Relaxed structures from a DFT study of interstitial Co in ScAl7N8 (Cm)

They can include metastable forms and reference structures, such as a clean host or a free molecule. Learned potentials proposed many of the starting structures, and made any amorphous part.

A periodic cell (Al28CoN32Sc4, atomic moments summing to 1 μB), relaxed in r2SCAN:
65
Lattice="-5.0116 6.3218 5.4805 5.0116 6.3218 -5.4805 -5.0257 6.3218 -5.484" pbc="T T T"
Al -0.023 11.071 -8.188
N -0.648 9.505 -7.378
Al -2.539 9.507 -7.287
Al -2.445 12.68 -7.296
N -0.54 12.682 -7.296
Co -4.131 15.957 -6.269
N -2.919 6.324 -5.466
Al -0.002 6.388 -5.458
N 1.909 6.383 -5.507
Al -5.001 9.501 -5.468
Sc 0.001 9.508 -5.456
N 2.072 9.503 -5.5
Al -0.008 12.63 -5.465
N -2.929 12.704 -5.471
Sc -5.016 12.804 -5.466
Sc -5.011 18.83 -5.48
N -3.055 9.511 -5.447
Al -2.48 7.913 -4.551
Al 2.581 7.919 -4.607
N -5.575 7.954 -4.573
N -5.58 11.044 -4.568
Al -2.483 11.112 -4.554
N -0.605 7.853 -4.475
N -0.61 11.168 -4.484
Al -2.377 14.229 -4.524
N -5.899 14.224 -4.326
N -5.892 17.404 -4.334
N -3.109 4.755 -2.755
Al -4.967 7.89 -2.809
N -3.087 7.91 -2.751
N 1.985 7.887 -2.799
Al -4.975 11.115 -2.803
N -3.095 11.107 -2.756
N -3.114 14.267 -2.762
Al 0.039 7.909 -2.728
Al 0.024 11.127 -2.741
Al -5.038 14.261 -2.701
Al -0.01 4.799 -2.649
N 1.861 4.789 -2.611
N -5.48 9.5 -2.064
Al -7.321 9.485 -2.029
N -0.658 6.379 -1.901
Al -2.578 9.511 -1.9
N -0.658 9.517 -1.852
Al -2.54 12.675 -1.852
N -0.667 12.653 -1.91
Al -2.476 3.186 -1.849
N -0.576 3.189 -1.818
Al -2.535 6.344 -1.843
Al -7.459 12.648 -1.813
N -5.554 12.649 -1.809
N -3.109 6.3 -0.021
N -7.464 9.518 -0.019
Sc -5.173 9.511 -0.016
N -2.917 9.5 0.027
Al -0.944 9.484 0.26
Al -2.436 4.762 0.879
N -5.483 7.792 1.032
Al -2.729 7.81 1.045
Al -7.381 11.124 0.966
N -5.481 11.232 1.041
Al -2.72 11.192 1.04
N -3.032 4.789 2.688
Al -5.025 7.904 2.827
N -3.154 7.901 2.874
